Relaxed surfaces of AsS (P21/c)

Miller indices refer to the conventional cell with roughly a = 6.6 Å, b = 13.6 Å, c = 9.8 Å, beta = 113.8°. A slab's termination, or an adsorbate's site, needn't be the most stable one. Unless it was free, the lattice is the bulk crystal's, which may come from another functional.

A (010) slab (16 As and 16 S atoms), relaxed in r2SCAN+rVV10:
32
Lattice="6.6002 0 0 2.7027 8.9335 0 0 0 26.8045" pbc="T T F"
S 3.027 6.878 6.798
S 6.092 8.052 7.105
As 4.026 8.642 7.735
As 3.935 5.178 7.929
As 6.35 6.1 8.164
S 3.108 1.87 9.689
As 5.181 1.024 9.75
S 6.193 3.025 9.918
S 3.12 5.815 9.924
S 6.186 6.973 10.229
As 4.108 7.816 10.196
As 2.96 2.863 11.705
As 5.367 3.787 11.868
As 5.27 0.34 12.252
S 3.212 0.958 12.869
S 6.286 2.147 13.096
S 4.338 6.613 13.708
S 7.863 5.425 13.935
As 3.321 4.806 14.552
As 3.419 8.254 14.936
As 7.612 7.33 15.099
S 1.535 2.506 16.575
As 6.057 3.349 16.608
S 5.068 1.348 16.881
S 4.244 7.492 16.886
As 3.232 5.491 17.054
S 7.76 6.337 17.115
As 1.699 1.633 18.64
As 5.884 0.711 18.875
As 5.975 4.175 19.07
S 1.44 3.585 19.699
S 4.976 2.411 20.007

A (010) slab (16 As and 16 S atoms), relaxed in r2SCAN+rVV10:
32
Lattice="6.6002 0 0 2.7027 8.9335 0 0 0 28.0873" pbc="T T F"
S 1.525 2.788 6.859
S 5.046 1.585 7.014
As 6.048 3.577 6.995
As 1.699 1.61 8.756
As 5.882 0.675 8.876
As 5.998 4.052 9.556
S 1.455 3.388 10.097
S 4.988 2.189 10.263
S 3.056 6.763 10.907
S 6.121 7.962 11.195
As 4.046 8.576 11.771
As 3.956 5.132 12.157
As 6.36 6.063 12.367
S 3.127 1.883 13.705
As 5.201 1.036 13.81
S 6.203 3.043 13.99
S 3.099 5.89 14.098
As 4.102 7.898 14.278
S 6.176 7.051 14.382
As 2.943 2.871 15.721
As 5.347 3.801 15.93
As 5.257 0.358 16.317
S 3.182 0.972 16.892
S 6.247 2.17 17.181
S 4.314 6.745 17.825
S 7.848 5.545 17.99
As 3.305 4.882 18.532
As 3.421 8.259 19.212
As 7.604 7.323 19.332
As 3.255 5.357 21.093
S 4.256 7.349 21.073
S 7.778 6.146 21.228

A (10-1) slab (32 As and 32 S atoms), relaxed in r2SCAN+rVV10:
64
Lattice="9.3333 0 0 0 13.5751 0 0 0 27.9125" pbc="T T F"
S 7.419 10.509 6.85
S 6.523 0.064 7.32
As 0.09 11.375 7.297
As 8.728 0.279 7.658
As 3.593 1.821 8.052
As 6.103 11.64 8.258
S 2.783 13.338 8.408
S 1.841 2.904 8.914
S 0.131 10.714 9.433
S 8.559 0.277 9.896
S 3.606 9.813 10.034
As 5.22 1.964 10.065
As 7.704 11.805 10.285
S 2.746 6.671 10.524
As 5.62 8.948 10.479
As 2.606 13.296 10.642
As 4.956 6.465 10.854
As 1.889 2.184 11.034
S 4.812 13.539 10.999
As 9.174 5.03 11.251
S 3.89 3.079 11.485
As 2.32 8.664 11.469
S 8.318 7.075 11.626
S 7.437 3.906 12.101
S 5.681 9.647 12.605
S 4.805 6.482 13.094
S 9.294 10.515 13.245
As 1.459 4.896 13.27
As 3.944 8.527 13.476
S 8.433 0.093 13.685
As 1.975 11.391 13.682
As 8.134 7.081 13.86
As 1.311 0.293 14.052
As 7.469 4.603 14.231
S 1.011 6.88 14.228
As 5.5 1.739 14.436
As 7.986 11.683 14.642
S 0.151 3.727 14.667
S 4.639 13.27 14.819
S 3.763 2.859 15.308
S 2.008 10.693 15.811
S 1.127 0.287 16.287
As 7.124 1.877 16.444
S 5.554 9.867 16.427
As 0.271 11.818 16.662
S 4.633 6.751 16.914
As 7.556 8.972 16.878
As 4.489 13.253 17.059
As 6.839 6.509 17.271
As 3.825 2.161 17.433
S 6.699 13.459 17.389
As 1.741 5.018 17.628
As 4.225 8.751 17.848
S 5.838 3.025 17.878
S 0.886 7.064 18.017
S 9.313 3.926 18.48
S 7.604 9.691 18.998
S 6.662 6.551 19.504
As 3.341 4.852 19.654
As 5.852 8.609 19.86
As 0.717 7.066 20.254
As 0.021 4.587 20.615
S 2.922 6.852 20.593
S 2.025 3.721 21.063

A (11-1) slab (32 As and 32 S atoms), relaxed in r2SCAN+rVV10:
64
Lattice="9.3333 0 0 -1.9112 14.9731 0 0 0 26.3278" pbc="T T F"
S 5.468 11.869 6.846
As 7.468 12.476 7.623
As 7.247 4.999 8.473
S 0.851 6.823 8.583
As 4.152 12.303 8.599
S 4.558 14.51 8.605
S 5.502 3.652 8.813
As 3.058 6.501 8.793
As 6.767 14.565 8.998
S 7.514 10.965 9.274
As 3.713 8.914 9.501
S 1.693 9.869 9.468
S 0.786 13.708 9.495
S 6.453 6.713 9.682
As 3.568 0.732 10.026
As -0.439 4.006 10.212
As 0.416 8.222 10.291
As 5.755 11.596 10.509
S 2.918 5.569 10.829
S 7.575 2.392 11.039
As 5.577 3.396 11.037
S 6.597 13.617 11.027
S 1.831 1.408 11.267
As 0.585 12.751 11.512
As 6.296 5.794 11.719
S 3.784 8.639 11.719
S 8.503 5.416 11.918
S 2.795 12.752 11.934
As 3.264 14.949 11.916
As 2.048 7.256 12.045
S 7.381 9.185 12.657
As -0.067 14.844 12.896
As 0.067 9.771 13.431
S 3.864 0.457 13.671
As -0.137 2.386 14.283
S 2.741 4.227 14.41
As 6.07 9.666 14.412
S 6.539 11.863 14.394
S 7.461 1.004 14.608
As 4.949 3.849 14.609
As -0.585 11.865 14.816
S 0.08 8.234 15.061
As 5.668 6.246 15.29
S 3.669 7.25 15.288
S 2.737 10.999 15.301
S 8.326 4.073 15.499
As 3.578 13.02 15.819
As 1.495 1.42 16.037
As 2.351 5.637 16.116
As 7.676 8.91 16.302
S 4.792 2.929 16.646
As 7.532 0.728 16.827
S -0.786 10.908 16.833
S -1.693 14.746 16.859
S 1.819 13.65 17.054
As 2.566 10.05 17.33
As 8.186 3.141 17.535
S 5.743 5.99 17.515
S 1.061 2.82 17.745
S 4.775 10.105 17.723
As 5.181 12.313 17.729
As 3.997 4.643 17.855
As 1.865 12.139 18.705
S 3.865 12.746 19.482

A (12-1) slab (48 As and 48 S atoms), relaxed in r2SCAN+rVV10 with the first 59 atoms held:
96
Lattice="9.3333 0 0 -3.8225 18.5452 0 0 0 31.3885" pbc="T T F"
S 0.898 6.181 11.563
S 5.458 11.395 11.564
As 3.106 5.775 11.72
S 0.902 15.037 12.011
S 1.854 0.166 12.412
As -0.435 2.981 12.396
As -1.861 11.712 12.492
S 7.586 1.17 12.587
As 1.365 17.149 12.637
S 6.431 5.703 12.686
As 5.572 2.118 12.837
As 3.762 7.819 13.184
S 2.903 4.234 13.335
S 1.747 8.767 13.433
As 4.146 11.334 13.384
As -1.962 16.77 13.529
As 0.435 6.956 13.625
S -1.854 9.771 13.609
S 4.609 13.446 14.009
As 6.227 4.162 14.301
As -2.516 13.318 14.425
S 8.435 3.756 14.457
S 0.053 17.087 14.456
S 0.808 12.36 14.567
As 2.017 5.453 15.014
As 5.728 10.056 14.983
S 3.768 6.844 15.2
S 3.654 17.334 15.445
As 9.227 0.18 15.632
As 1.694 14.122 15.662
S 6.614 11.818 16.078
S 2.809 1.877 16.188
S 7.369 7.091 16.189
As 0.605 10.86 16.22
As 5.017 1.471 16.344
S 2.813 10.733 16.636
S -0.057 14.407 17.036
As -2.346 17.222 17.02
As 0.05 7.408 17.116
S 5.675 15.411 17.212
S 8.342 1.399 17.31
As 3.277 12.844 17.261
As 3.661 16.359 17.461
As 5.673 3.515 17.808
As 6.057 7.03 18.008
S 0.991 18.475 17.96
S 3.658 4.463 18.058
As 2.346 2.652 18.249
S 0.057 5.467 18.233
As -0.05 12.466 18.153
S 6.52 9.141 18.634
As 4.316 18.403 18.925
As -0.605 9.014 19.05
S 1.964 12.783 19.081
S -2.809 17.997 19.082
S 2.72 8.056 19.191
As 3.929 1.149 19.638
As 7.64 5.752 19.607
S 5.68 2.54 19.824
S 3.563 15.617 6.878
As 5.545 16.023 7.814
As 2.236 15.465 8.665
S 5.64 14.101 8.952
S 2.577 17.587 9.321
As 4.78 17.594 9.738
S -1.111 16.669 9.952
As 3.864 14.283 10.298
S 5.564 3.086 10.821
As 7.296 4.482 11.011
As -0.222 18.422 11.04
S 4.641 16.086 11.393
As -1.31 15.168 11.602
S 5.616 12.988 20.134
As 3.57 9.821 20.307
As -1.981 14.405 20.27
S -0.816 7.509 20.697
As 2.549 6.537 20.842
S 0.937 16.195 20.938
As 3.142 15.757 21.03
S 4.755 6.465 21.242
As -0.353 12.949 21.648
S 1.815 10.049 21.678
As 5.169 8.569 21.917
S -1.63 11.124 21.904
S -2.861 15.622 21.947
As 5.678 12.035 22.156
As 3.9 17.821 22.411
S 5.737 0.261 22.705
S 2.937 14.257 22.683
As 1.854 8.108 22.791
As 0.556 17.052 22.978
As 6.325 14.105 23.591
S 3.854 8.447 23.719
S -0.797 13.751 23.7
As 2.161 15.536 24.351
S 3.939 16.879 24.441

A (30-2) slab (80 As and 80 S atoms), relaxed in r2SCAN+rVV10:
160
Lattice="13.5751 0 0 0 26.8427 0 0 0 28.469" pbc="T T F"
S 10.536 1.985 6.842
S 0.085 2.984 7.105
As 1.822 6.027 7.094
S 13.338 6.891 7.215
S 2.882 7.948 7.503
As 11.403 0.153 7.767
As 11.653 3.608 7.898
As 0.303 0.926 7.965
S 9.791 6.449 9.009
S 10.53 19.82 9.03
S 6.662 7.438 9.305
As 13.265 7.582 9.328
As 5.048 10.466 9.305
S 0.079 20.804 9.33
S 7.091 11.379 9.443
As 1.842 23.792 9.363
As 1.957 4.954 9.451
S 13.357 24.66 9.499
As 2.15 8.419 9.558
S 3.946 12.368 9.701
S 10.728 0.627 9.846
S 2.918 25.701 9.789
As 8.921 4.612 9.942
As 11.385 17.979 9.95
S 0.285 1.63 10.096
As 8.671 8.059 10.09
As 11.642 21.431 10.109
As 6.447 5.375 10.16
S 13.523 5.557 10.25
As 0.283 18.74 10.185
As 11.809 2.545 10.253
S 3.041 6.606 10.513
S 10.6 10.791 11.202
S 9.787 24.265 11.247
S 6.648 25.225 11.548
As 5.015 1.382 11.563
S 0.157 11.745 11.558
As 7.125 12.065 11.557
As 1.784 14.784 11.613
As 13.295 25.368 11.624
S 7.063 2.296 11.717
As 4.908 9.393 11.663
S 13.308 15.698 11.721
As 1.965 22.694 11.708
As 4.644 12.85 11.765
As 2.179 26.162 11.852
S 3.897 3.274 11.982
S 9.642 5.076 12.01
S 10.685 18.438 12.023
As 11.438 8.941 12.143
S 2.891 16.675 12.051
As 8.923 22.415 12.16
S 6.487 6.066 12.296
As 11.714 12.391 12.302
S 0.244 19.44 12.318
As 8.65 25.854 12.346
As 8.539 6.979 12.44
As 0.334 9.682 12.428
As 6.444 23.154 12.39
S 6.9 10.034 12.48
As 11.766 20.351 12.458
S 13.532 23.312 12.503
S 3.774 11.02 12.711
S 3.068 24.328 12.778
S 9.773 15.159 13.415
S 10.517 1.717 13.508
S 0.092 2.663 13.743
S 6.636 16.111 13.749
As 7.079 3.005 13.843
As 1.743 5.704 13.787
As 13.242 16.404 13.845
As 4.993 19.151 13.815
As 4.891 0.287 13.91
S 13.27 6.624 13.937
S 7.044 20.07 13.912
As 1.86 13.692 13.961
As 4.603 3.744 14.056
As 2.145 17.139 14.11
S 2.856 7.598 14.235
S 10.673 9.413 14.195
S 9.644 22.853 14.234
S 3.885 21.038 14.274
As 8.933 13.312 14.359
As 11.391 26.707 14.413
As 8.648 16.759 14.508
S 6.482 23.827 14.532
As 0.292 0.603 14.626
As 11.678 3.322 14.559
S 0.256 10.381 14.557
As 6.454 14.047 14.624
S 6.88 0.946 14.726
As 11.781 11.3 14.654
S 13.424 14.341 14.72
As 8.53 24.748 14.682
S 3.729 1.892 14.961
S 2.986 15.293 15.054
S 9.855 6.123 15.691
S 10.562 19.431 15.758
S 6.745 7.139 15.966
As 4.979 10.1 16.011
S 0.112 20.417 15.989
As 7.121 20.769 16.041
As 1.751 23.472 16.029
As 1.863 4.597 16.123
As 13.232 7.298 16.079
S 7.031 11.012 16.151
As 4.926 18.06 16.167
S 13.275 24.386 16.173
As 2.135 8.036 16.31
As 4.651 21.51 16.326
S 3.898 12.013 16.446
S 9.679 13.777 16.418
S 10.685 0.335 16.487
S 2.855 25.376 16.459
As 8.967 4.29 16.617
S 6.521 14.753 16.748
As 11.432 17.601 16.704
S 0.275 1.313 16.752
As 6.508 5.083 16.845
As 8.752 7.758 16.761
As 11.695 21.058 16.806
As 11.803 2.227 16.906
S 13.436 5.227 16.921
As 8.572 15.667 16.857
As 0.337 18.387 16.912
S 6.944 18.706 16.911
S 2.999 6.187 17.222
S 3.813 19.661 17.267
S 9.829 23.846 17.956
As 5.021 1.064 18.216
S 6.736 24.895 18.219
As 7.071 11.711 18.284
As 13.235 25.076 18.309
S 7.073 1.979 18.373
As 4.854 9.021 18.36
As 1.883 22.392 18.379
As 4.597 12.473 18.52
As 2.133 25.839 18.527
S 3.94 2.982 18.623
S 9.705 4.75 18.68
S 10.734 18.084 18.768
As 8.938 22.032 18.911
S 6.569 5.791 18.97
S 0.304 19.073 19.026
As 8.745 25.498 19.018
As 8.629 6.66 19.106
S 6.867 9.648 19.139
As 6.478 22.869 19.141
As 11.835 19.985 19.164
S 13.449 23.013 19.164
S 3.743 10.631 19.439
S 3.003 24.003 19.46
As 7.091 2.683 20.504
As 4.865 0.001 20.571
As 4.616 3.456 20.702
S 9.669 22.504 20.966
S 6.551 23.561 21.254
S 6.873 0.625 21.364
As 8.609 24.425 21.375
S 3.749 1.623 21.627

A (041) slab (64 As and 64 S atoms), relaxed in r2SCAN+rVV10:
128
Lattice="6.6002 0 0 4.2104 38.2255 0 0 0 28.0759" pbc="T T F"
S 5.106 0.208 6.785
S 1.573 1.414 6.91
As 4.785 37.655 7.129
S 5.679 20.908 7.265
As 6.586 18.907 7.684
As 7.882 14.436 7.813
S 6.47 33.858 7.937
S 5.791 15.163 8.047
S 8.745 21.883 7.986
S 9.567 34.948 8.123
As 2.402 19.676 8.242
As 4.863 1.627 8.495
As 0.677 2.572 8.599
As 7.517 35.735 8.572
S 2.257 16.215 8.758
As 6.68 22.196 8.79
As 7.29 32.366 9.385
As 9.728 33.239 9.563
As 4.725 37.505 9.72
S 5.771 18.759 9.773
As 7.96 12.821 9.865
S 5.042 0.051 10.089
S 1.299 8.472 10.101
S 1.511 1.233 10.203
S 4.359 9.706 10.263
As 5.607 15.324 10.28
S 8.455 29.039 10.335
As 3.375 7.708 10.439
S 2.239 19.715 10.484
S 5.892 13.127 10.635
As 7.992 16.148 10.833
As 6.762 20.512 10.766
As 9.356 27.051 10.839
S 4.915 30.036 11.034
As 3.946 22.618 11.116
As 7.477 35.34 11.132
S 5.102 3.809 11.229
S 6.446 33.352 11.21
S 2.339 14.18 11.343
S 1.593 4.951 11.438
S 8.482 23.451 11.379
As 5.165 27.835 11.376
S 9.531 34.5 11.405
As 6.124 5.729 11.817
As 7.64 9.857 11.842
As 9.449 30.387 11.817
As 3.443 10.812 11.983
S 4.98 24.419 11.989
As 5.926 2.376 12.755
As 1.735 3.288 12.946
S 8.523 26.999 12.927
As 3.304 7.497 13.028
As 4.041 21.081 13.201
S 3.919 16.904 13.34
S 1.222 8.242 13.404
S 4.541 37.292 13.439
S 4.284 9.447 13.562
S 6.995 18.081 13.572
As 8.351 23.644 13.618
S 4.995 27.971 13.611
As 5.974 16.088 13.687
As 9.519 28.78 13.862
S 8.591 21.448 14.013
As 5.449 35.317 13.988
S 3.415 0.076 14.063
As 4.166 24.432 14.088
As 6.697 30.969 14.213
As 6.032 5.435 14.389
S 5.011 3.442 14.504
S 7.721 12.077 14.514
S 4.621 31.778 14.464
As 7.865 36.105 14.458
S 5.075 22.457 14.637
S 1.486 4.62 14.736
S 4.183 13.281 14.672
As 1.364 0.443 14.875
As 2.101 14.026 15.048
As 3.67 18.235 15.13
S 7.693 32.75 15.149
As 6.079 19.147 15.321
As 1.962 10.712 16.093
S 4.636 35.33 16.087
As 4.366 11.666 16.233
As 5.881 15.795 16.259
As 6.767 29.362 16.259
S 3.813 16.572 16.638
S 3.067 7.343 16.733
S 6.685 25.249 16.671
As 4.451 31.913 16.7
S 7.734 36.297 16.697
S 6.904 17.714 16.847
As 8.739 24.408 16.944
S 3.17 26.397 16.865
S 4.7 29.713 17.042
As 5.67 37.131 16.96
As 4.014 5.376 17.243
As 6.86 32.698 17.237
As 5.244 1.011 17.31
S 6.114 8.396 17.441
S 3.166 1.808 17.592
As 2.031 13.815 17.637
S 7.761 30.71 17.741
As 6.398 6.199 17.796
S 7.647 11.818 17.813
S 3.895 20.29 17.873
S 4.107 13.051 17.975
S 6.964 21.473 17.986
As 4.045 8.702 18.211
S 6.234 2.764 18.303
As 4.891 22.244 18.356
As 6.488 26.51 18.513
As 8.926 27.383 18.691
S 3.149 5.308 19.318
As 9.536 37.552 19.286
As 4.729 18.951 19.477
As 8.699 24.014 19.504
As 7.143 19.896 19.581
As 3.004 1.848 19.834
S 6.214 6.36 20.029
S 6.649 24.801 19.952
S 3.146 25.891 20.138
S 7.471 37.866 20.09
As 4.123 7.087 20.263
As 5.419 2.616 20.392
S 6.326 0.615 20.811
As 4.83 22.094 20.947
S 3.832 20.109 21.166
S 6.899 21.315 21.291

A (120) slab (48 As and 48 S atoms), relaxed in r2SCAN+rVV10 with the first 55 atoms held:
96
Lattice="9.7467 0 0 -4.468 18.1844 0 0 0 30.6225" pbc="T T F"
S 0.573 12.269 11.456
As 5.706 4.124 11.693
As 6.68 10.036 11.686
S 5.781 15.549 11.913
As 3.439 8.93 12.197
S 8.015 6.929 12.334
S 6.94 2.376 12.356
As -1.317 13.031 12.397
As 8.83 3.397 13.005
As 4.179 14.526 13.102
S 1.906 5.562 13.245
S 5.298 9.441 13.345
As 1.807 11.811 13.269
S -0.328 14.801 13.376
As 6.413 5.865 13.486
As -3.034 16.889 13.47
S 4.854 18.087 13.845
S 0.425 10.231 14.05
As 3.334 4.269 14.409
As -1.434 11.43 14.425
S 4.448 0.693 14.55
S 5.607 13.518 14.519
As 3.472 16.508 14.626
S 7.841 4.573 14.65
As 1.1 13.792 14.793
As 0.917 6.737 14.89
S 2.807 7.759 15.539
As -3.151 15.287 15.498
S 1.732 3.205 15.561
As 6.307 1.204 15.698
S 7.68 8.244 15.972
S -0.502 12.77 15.982
As 3.066 0.099 16.209
As 4.041 6.01 16.203
S 3.141 11.524 16.429
S 4.706 16.049 16.439
As 0.8 4.905 16.714
S 5.375 2.904 16.85
As 5.79 9.006 16.913
S -0.168 16.535 16.872
As 1.722 17.557 17.521
As 1.539 10.501 17.618
S 9.013 1.537 17.761
As -0.832 7.786 17.785
S 2.659 5.416 17.862
S 6.779 10.776 17.892
As 3.773 1.84 18.002
As 4.073 12.863 17.986
S 2.214 14.062 18.361
S 7.532 6.206 18.566
As 0.695 0.244 18.925
As 5.673 7.405 18.942
S 2.967 9.493 19.035
As 0.832 12.482 19.142
S 5.201 0.547 19.166
S 3.366 16.296 6.899
S 3.116 1.534 7.327
As 1.43 16.997 7.758
As 1.547 0.477 8.495
S 4.568 9.528 8.723
As 4.547 15.848 8.738
S 6.782 0.598 8.795
As 4.062 2.812 8.907
S 2.223 4.005 9.338
S 3.166 14.252 9.489
As 1.271 15.396 9.797
As 5.992 8.277 9.898
S -1.519 17.603 9.885
S 7.086 4.713 10.032
As 0.843 2.419 10.082
As 3.733 17.81 10.236
As 3.577 10.721 10.329
As 3.969 1.151 10.895
S 5.442 11.766 10.994
S 4.386 7.227 11.064
As -0.814 5.233 11.178
S 2.117 16.752 11.378
S 2.083 1.886 11.864
S -2.576 14.798 19.164
As -1.567 9.762 19.322
As 8.072 2.748 19.415
As 3.941 11.264 20.021
S 0.231 3.724 20.055
S 4.353 17.395 20.08
As -0.775 15.381 20.363
S 6.611 8.717 20.501
As 1.461 1.971 20.703
As 5.753 14.197 20.783
S 2.05 12.014 20.955
As 7.958 0.915 21.255
S -1.791 17.059 21.448
S -2.751 12.496 21.526
As -0.924 13.577 22.229
S 0.083 1.39 22.368
As -3.401 15.979 22.579
S -1.976 14.767 23.795

A (021) slab (32 As and 32 S atoms), relaxed in r2SCAN+rVV10:
64
Lattice="6.6002 0 0 -1.1949 22.439 0 0 0 23.8651" pbc="T T F"
As 1.256 16.42 7.044
S 4.99 5.539 7.225
S 1.26 10.194 7.523
S -0.83 17.058 7.485
As 3.333 9.352 7.604
S 1.496 6.494 7.727
S 4.331 11.306 8.024
As 0.043 20.673 8.064
S 0.338 0.283 8.156
As 5.79 3.683 8.176
As 6.051 7.136 8.388
S 2.25 17.874 8.426
As 1.635 4.44 8.61
As 1.348 14.32 8.589
As 2.453 21.269 8.802
S 3.399 1.033 9.109
S -0.711 14.407 9.436
As 1.019 10.994 9.6
As 5.608 16.618 9.683
As 1.334 1.142 9.966
As 3.27 8.379 10.01
As 3.429 11.85 10.002
S -0.791 20.023 10.048
S 4.945 4.098 10.209
S 2.345 15.23 10.371
As 1.398 17.261 10.417
S 1.198 8.989 10.615
S 1.439 5.11 10.741
As 5.993 6.013 10.717
S 2.286 20.751 10.981
S 4.271 10.073 11.096
As 0.21 21.454 11.458
As 5.195 0.985 12.407
S 1.134 12.366 12.769
S 3.119 1.688 12.884
As -0.588 16.426 13.148
S 3.966 17.329 13.124
S 4.207 13.45 13.25
As 4.007 5.178 13.448
S 3.06 7.209 13.494
S 0.46 18.342 13.656
S 6.196 2.416 13.817
As 1.976 10.589 13.864
As 2.135 14.06 13.855
As 4.072 21.297 13.899
As -0.202 5.821 14.182
As 4.386 11.445 14.265
S 6.116 8.032 14.429
S 2.006 21.406 14.756
As 2.953 1.17 15.063
As 4.057 8.119 15.276
As 3.77 17.999 15.255
S 3.155 4.565 15.44
As -0.646 15.303 15.477
As -0.384 18.756 15.689
S 5.068 22.156 15.709
As 5.362 1.766 15.801
S 1.074 11.133 15.841
S 3.909 15.946 16.138
S 4.145 12.245 16.342
As 2.072 13.087 16.261
S 6.235 5.381 16.38
S 0.415 16.9 16.64
As 4.149 6.019 16.821

A (110) slab (32 As and 32 S atoms), relaxed in r2SCAN+rVV10:
64
Lattice="9.7467 0 0 2.6393 14.862 0 0 0 26.571" pbc="T T F"
S 4.606 8.784 6.819
As 3.525 10.375 7.952
S 3.114 0.792 8.09
As 6.039 8.018 8.346
S 5.328 11.649 8.298
S 10.333 12.337 8.705
As 4.035 2.515 9.19
S 2.184 3.763 9.223
As 8.435 13.322 9.372
As 1.553 0.13 9.529
As 6.598 10.272 9.514
S 7.063 4.672 9.671
S 4.434 7.302 9.746
S 6.762 0.444 9.802
As 3.395 9.216 10.279
As 0.817 2.467 10.42
As 8.919 5.523 10.576
As 11.554 12.423 10.573
S 8.014 7.5 11.155
S 5.186 10.161 11.242
S 5.602 14.448 11.186
As 5.697 4.633 11.447
As 10.832 14.764 11.447
As 3.947 1.564 11.604
S 10.17 11.149 11.789
As 8.305 12.392 11.786
S 2.05 2.545 12.285
S 1.89 6.415 12.492
S 6.943 3.179 12.611
As 6.415 6.848 12.584
As 8.836 4.347 12.886
S 9.229 14.13 12.881
As 10.658 8.052 13.685
S 3.157 13.132 13.69
As 3.331 5.551 13.987
S 2.804 9.22 13.96
S 7.857 5.985 14.079
S 7.697 9.855 14.286
As 1.442 0.007 14.785
S 9.324 1.251 14.782
As 5.799 10.836 14.967
As 4.049 7.767 15.124
As 11.301 12.498 15.124
S 4.561 2.238 15.329
S 1.732 4.9 15.416
S 6.784 12.814 15.385
As 10.575 6.877 15.995
As 10.579 14.839 15.998
As 8.93 9.933 16.151
As 6.352 3.183 16.292
S 5.313 5.098 16.825
S 2.984 11.956 16.769
S 2.683 7.728 16.9
As 8.193 12.27 17.042
As 3.149 2.127 17.057
As 3.951 13.94 17.199
S 7.563 8.636 17.348
As 5.711 9.885 17.381
S 9.16 0.063 17.866
As 3.707 4.381 18.225
S 4.418 0.75 18.273
S 6.633 11.607 18.481
As 6.222 2.025 18.619
S 5.141 3.615 19.752

A (100) slab (32 As and 32 S atoms), relaxed in r2SCAN+rVV10:
64
Lattice="9.7467 0 0 0 13.5751 0 0 0 25.3094" pbc="T T F"
S 2.154 2.83 6.882
S 7.028 3.957 6.882
S 8.007 7.11 7.108
S 3.134 13.252 7.108
As 4.024 1.717 7.383
As 8.898 5.071 7.383
As 0.794 2.145 8.514
As 5.668 4.643 8.514
As 6.446 7.128 8.69
As 1.573 13.235 8.69
S 6.772 0.141 8.788
S 1.898 6.647 8.788
S 2.882 9.789 8.968
S 7.755 10.574 8.968
As 0.963 8.651 9.183
As 5.836 11.711 9.183
As 3.928 1.869 9.973
As 8.801 4.918 9.973
S 2.011 3.016 10.176
S 6.884 3.771 10.176
S 7.852 6.904 10.423
S 2.979 13.459 10.423
As 8.19 0.325 10.521
As 3.316 6.462 10.521
As 4.076 8.946 10.66
As 8.949 11.417 10.66
As 0.818 8.544 11.766
As 5.691 11.818 11.766
S 6.583 0.291 12.083
S 1.71 6.496 12.083
S 2.693 9.663 12.269
S 7.566 10.699 12.269
S 9.288 2.876 13.04
S 4.414 3.912 13.04
S 5.397 7.079 13.226
S 0.524 13.284 13.226
As 1.416 1.757 13.544
As 6.289 5.031 13.544
As 7.905 2.158 14.649
As 3.031 4.63 14.649
As 3.791 7.113 14.788
As 8.664 13.25 14.788
S 4.129 0.116 14.886
S 9.002 6.671 14.886
S 0.223 9.804 15.134
S 5.096 10.559 15.134
As 8.053 8.657 15.336
As 3.18 11.706 15.336
As 1.271 1.864 16.126
As 6.144 4.924 16.126
S 9.099 3.001 16.342
S 4.226 3.786 16.342
S 5.209 6.928 16.521
S 0.336 13.434 16.521
As 5.535 0.34 16.619
As 0.661 6.448 16.619
As 1.44 8.932 16.796
As 6.313 11.43 16.796
As 7.956 8.504 17.926
As 3.083 11.858 17.926
S 3.974 0.323 18.201
S 8.847 6.465 18.201
S 0.08 9.618 18.428
S 4.953 10.745 18.428

A (11-2) slab (48 As and 48 S atoms), relaxed in r2SCAN+rVV10 with the first 59 atoms held:
96
Lattice="12.8977 0 0 -4.7606 14.3242 0 0 0 31.4295" pbc="T T F"
S 6.856 10.864 11.55
S -1.204 13.776 11.526
S 2.892 6.381 12.217
As 6.513 1.456 12.437
As 10.582 4.804 12.505
S 3.445 9.646 12.489
As -4.473 14.04 12.638
As -0.064 8.528 12.705
S -3.004 10.649 12.827
S 1.829 13.566 12.833
S 3.004 2.216 13.285
S 6.308 13.623 13.279
As 0.064 4.337 13.407
As -0.288 13.149 13.474
S 9.453 3.219 13.623
As 2.315 8.061 13.607
As 6.385 11.409 13.675
S 10.006 6.484 13.894
S 6.042 2.001 14.562
As 6.737 5.601 14.62
S -3.557 13.413 14.585
As 8.764 11.235 14.676
As 4.059 0.996 14.839
S -0.407 2.618 14.77
As 7.151 8.156 14.846
S 0.141 5.861 15.062
S 4.62 5.545 15.382
As 10.507 3.25 15.598
As 0.702 10.41 15.605
S 5.168 8.789 15.674
As 8.894 0.171 15.769
As 10.921 5.805 15.824
S -1.281 9.405 15.882
S 3.557 12.317 15.859
S 7.653 4.922 16.55
As 2.445 3.345 16.837
S 8.205 8.187 16.822
As 6.513 14.321 16.769
As 4.696 7.069 17.037
As 0.288 12.581 16.97
S 1.756 9.19 17.159
S 6.589 12.107 17.165
S 7.765 0.757 17.617
S -1.829 12.164 17.611
As 4.825 2.878 17.739
As 4.473 11.69 17.807
As 7.076 6.602 17.939
S 1.316 1.76 17.955
As -1.752 9.95 18.008
S 1.869 5.025 18.227
S 10.802 0.542 18.895
S 1.204 11.954 18.918
As 11.497 4.142 18.952
As 0.627 9.776 19.008
S 4.353 1.159 19.102
As -0.986 6.697 19.179
As 4.059 13.861 19.172
S 4.901 4.402 19.394
As 2.37 1.791 19.931
As 4.385 13.562 7.008
S 2.426 12.508 7.127
As 8.555 1.328 8.456
S 5.401 12.347 8.572
S 6.439 0.803 8.953
As 1.829 12.905 9.243
As 1.967 7.047 10.31
S 9.425 0.654 10.389
As 4.154 12.789 10.377
As 2.391 9.618 10.524
S -0.144 7.011 11.048
S 0.396 10.228 11.318
As 8.834 11.861 11.264
As 4.12 1.621 11.443
S 9.386 4.085 19.739
S 9.935 7.322 20.007
As -4.104 12.98 20.106
As 2.79 4.347 20.162
S 8.25 10.8 20.16
S -0.502 3.465 20.894
As 7.125 1.838 21.184
S 0.062 6.73 21.157
As -1.741 12.853 21.152
As 9.449 5.616 21.375
S -1.613 10.637 21.49
S 7.623 13.498 21.943
As 9.487 1.365 22.119
As 9.178 10.166 22.083
S 5.976 0.29 22.324
As -1.053 5.148 22.267
S 6.517 3.524 22.538
S -2.25 13.328 23.278
As 8.681 12.299 23.497
S 4.24 14.02 23.527
S 9.551 2.927 23.734
As 7.008 0.327 24.297
As 7.437 2.897 24.464
